Relaxed structures: Al0.625Ga0.375N/Al0.375Ga0.625N on Al0.625Ga0.375N(0001)

Each layer is strained to the substrate's lattice, and an alloy is one quasirandom cell.

Bulk Al0.375Ga0.625N, strained in its (0001) plane (6 Al, 10 Ga and 16 N atoms), relaxed in r2SCAN+rVV10:
32
Lattice="6.264 0 0 -3.132 5.4248 0 0 0 10.2518" pbc="T T T"
N 1.528 0.922 0.616
N 4.736 0.92 0.605
N 3.129 3.623 0.583
N 0.001 3.579 0.658
Ga 3.134 1.809 1.245
Al -0.002 1.805 1.265
Ga -1.571 4.521 1.272
Ga 1.569 4.524 1.273
N -0.004 1.848 3.166
N 3.134 1.81 3.19
N -1.535 4.499 3.225
N 1.533 4.502 3.218
Ga 1.56 0.909 3.832
Ga 4.703 0.906 3.843
Al 0.002 3.611 3.836
Ga 3.129 3.617 3.854
N 0.036 3.633 5.741
N 1.568 0.907 5.772
N 4.697 0.867 5.793
N 3.098 3.631 5.804
Ga -0.001 1.813 6.417
Ga 3.134 1.805 6.441
Ga -1.559 4.518 6.415
Al 1.561 4.519 6.412
N 1.596 4.541 8.311
N 0.001 1.77 8.363
N 3.132 1.805 8.402
N -1.595 4.541 8.368
Al 3.126 3.621 8.949
Al 1.562 0.905 8.975
Al 4.702 0.898 8.963
Ga 0.006 3.617 8.97

A superlattice of the two layers (24 Al, 24 Ga and 48 N atoms), relaxed in r2SCAN:
96
Lattice="6.264 0 0 -3.132 5.4248 0 0 0 30.5496" pbc="T T T"
N -0.001 3.611 0.623
N 1.564 0.909 0.671
N 4.698 0.91 0.672
N 3.131 3.613 0.69
Al -0.001 1.81 1.249
Al -1.561 4.523 1.236
Al 1.559 4.523 1.235
Al 3.131 1.803 1.257
N -0.001 1.769 3.142
N 3.131 1.766 3.147
N -1.564 4.565 3.122
N 1.561 4.565 3.122
Al 1.564 0.909 3.762
Al 4.697 0.909 3.762
Ga -0.001 3.617 3.761
Ga 3.13 3.618 3.753
N 1.564 0.944 5.667
N 4.697 0.944 5.667
N -0.002 3.582 5.701
N 3.13 3.583 5.696
Al -0.002 1.804 6.292
Al 3.131 1.805 6.289
Ga -1.568 4.528 6.32
Ga 1.565 4.528 6.32
N -0.001 1.848 8.184
N 3.131 1.849 8.182
N -1.568 4.485 8.275
N 1.565 4.485 8.275
Ga 1.565 0.916 8.85
Ga 4.696 0.916 8.85
Al -0.001 3.61 8.854
Al 3.131 3.609 8.856
N 1.566 0.909 10.8
N 4.696 0.909 10.801
N -0.001 3.608 10.753
N 3.131 3.607 10.757
Al -1.566 4.516 11.347
Al 1.564 4.516 11.347
Al -0.001 1.809 11.371
Al 3.131 1.808 11.379
N -1.564 4.558 13.235
N 1.563 4.558 13.235
N 0 1.768 13.258
N 3.131 1.766 13.271
Al 1.561 0.903 13.876
Al 4.702 0.903 13.874
Ga -0.001 3.612 13.881
Ga 3.132 3.618 13.876
N 1.529 0.92 15.779
N 4.736 0.92 15.775
N 0 3.576 15.827
N 3.133 3.619 15.816
Al -0.001 1.802 16.433
Ga 3.134 1.797 16.427
Ga 1.562 4.527 16.448
Ga -1.561 4.525 16.454
N -0.002 1.846 18.34
N 3.135 1.804 18.374
N -1.531 4.499 18.409
N 1.532 4.502 18.399
Ga 1.56 0.908 19.013
Ga 4.706 0.904 19.022
Al 0.004 3.608 19.015
Ga 3.129 3.614 19.027
N 0.038 3.63 20.922
N 1.569 0.905 20.956
N 4.7 0.865 20.976
N 3.1 3.63 20.983
Ga 0.001 1.811 21.599
Ga 3.136 1.804 21.617
Ga -1.558 4.515 21.592
Al 1.564 4.517 21.588
N 0.002 1.77 23.547
N -1.594 4.54 23.549
N 1.598 4.54 23.49
N 3.134 1.804 23.582
Al 1.564 0.904 24.149
Al 4.703 0.897 24.138
Ga 0.008 3.617 24.148
Al 3.128 3.62 24.127
N 1.529 0.922 26.043
N 4.737 0.919 26.036
N 3.129 3.624 26.015
N 0.003 3.58 26.091
Al 0 1.805 26.688
Ga 3.133 1.809 26.67
Ga -1.57 4.523 26.698
Ga 1.57 4.524 26.706
N -0.001 1.849 28.59
N 3.132 1.81 28.617
N -1.534 4.502 28.654
N 1.533 4.503 28.658
Ga 1.558 0.911 29.265
Ga 4.704 0.912 29.268
Al -0.001 3.608 29.264
Ga 3.132 3.615 29.284

A superlattice of the two layers (22 Al, 26 Ga and 48 N atoms), relaxed in r2SCAN:
96
Lattice="6.264 0 0 -3.132 5.4248 0 0 0 30.5496" pbc="T T T"
N -1.563 4.567 0.648
N 1.561 4.567 0.589
N 0 1.771 0.667
N 3.131 1.768 0.671
Ga 3.124 3.623 1.25
Al 1.565 0.911 1.271
Al 4.697 0.904 1.26
Ga 0.006 3.622 1.259
N 1.564 0.945 3.169
N 4.698 0.942 3.163
N 0.002 3.586 3.197
N 3.128 3.586 3.191
Al -0.002 1.807 3.785
Al 3.132 1.808 3.782
Ga -1.568 4.528 3.813
Ga 1.566 4.53 3.819
N -0.002 1.851 5.675
N 3.131 1.851 5.672
N -1.567 4.486 5.766
N 1.565 4.487 5.769
Ga 1.565 0.918 6.338
Ga 4.696 0.919 6.34
Al -0.002 3.611 6.345
Al 3.131 3.611 6.345
N -0.001 3.609 8.242
N 3.131 3.609 8.242
N 1.565 0.911 8.284
N 4.696 0.911 8.286
Al -1.567 4.519 8.832
Al 1.565 4.519 8.831
Al -0.001 1.809 8.856
Al 3.131 1.81 8.858
N 0 1.768 10.74
N 3.131 1.769 10.744
N -1.567 4.562 10.716
N 1.565 4.562 10.716
Al 1.564 0.908 11.355
Al 4.699 0.908 11.353
Ga -0.001 3.615 11.35
Ga 3.131 3.618 11.355
N 1.564 0.942 13.258
N 4.7 0.943 13.253
N -0.001 3.578 13.286
N 3.132 3.581 13.295
Al -0.001 1.803 13.886
Al 3.133 1.799 13.874
Ga -1.563 4.526 13.908
Ga 1.563 4.528 13.903
N -0.002 1.845 15.786
N 3.136 1.803 15.762
N 1.532 4.5 15.846
N -1.531 4.497 15.856
Ga 1.567 0.911 16.44
Ga 4.699 0.907 16.453
Al 0.004 3.607 16.456
Ga 3.129 3.605 16.46
N 1.571 0.905 18.381
N 4.697 0.865 18.404
N 0.038 3.628 18.357
N 3.099 3.626 18.412
Ga 0.001 1.808 19.026
Ga 3.135 1.802 19.049
Ga -1.558 4.515 19.02
Al 1.563 4.515 19.017
N 1.598 4.539 20.915
N 0.003 1.766 20.971
N 3.133 1.801 21.009
N -1.594 4.539 20.974
Al 3.128 3.618 21.549
Al 1.564 0.901 21.576
Al 4.703 0.895 21.563
Ga 0.008 3.614 21.57
N 3.13 3.62 23.433
N 1.529 0.919 23.467
N 4.737 0.917 23.457
N 0.003 3.576 23.509
Al -0.001 1.802 24.109
Ga 3.135 1.807 24.091
Ga -1.57 4.518 24.117
Ga 1.57 4.521 24.119
N -0.003 1.848 26.007
N 3.135 1.81 26.036
N -1.535 4.497 26.071
N 1.534 4.5 26.065
Ga 1.558 0.909 26.668
Ga 4.705 0.906 26.68
Al 0.002 3.608 26.676
Ga 3.129 3.616 26.7
N 1.564 0.909 28.608
N 4.701 0.868 28.629
N 0.036 3.631 28.581
N 3.099 3.632 28.652
Ga -1.557 4.521 29.249
Al 1.559 4.522 29.242
Ga -0.001 1.812 29.261
Ga 3.134 1.802 29.268
